Relaxed structures from a DFT study of gaseous AsO2(OH); name: hydroxodioxoarsenic

They can include metastable forms and fragments. An ion may have rearranged or come apart. Learned potentials proposed many of the starting structures.

The neutral form of AsO2(OH) (1 As, 1 H and 3 O atoms, singlet), relaxed in ωB97X-D3(BJ):
5
pbc="F F F"
As 0.137 0.46 -0.264
O 0.352 0.764 -1.815
O 0.223 1.296 1.099
O -0.296 -1.189 0.015
H -0.416 -1.331 0.965

The cation of AsO2(OH) (1 As, 1 H and 3 O atoms, charge +1, doublet), relaxed in ωB97X-D3(BJ):
5
pbc="F F F"
As 0.134 -0.448 0.103
O -0.762 -1.049 1.444
O 1.248 -1.233 -0.687
O -0.497 1.093 -0.069
H -0.123 1.637 -0.791

The anion of AsO2(OH) (1 As, 1 H and 3 O atoms, charge -1, doublet), relaxed in ωB97X-D3(BJ):
5
pbc="F F F"
As -0.304 0.606 -0.228
O 0.44 1 -1.654
O 0.34 1.014 1.25
O -0.348 -1.224 -0.146
H -0.128 -1.396 0.778
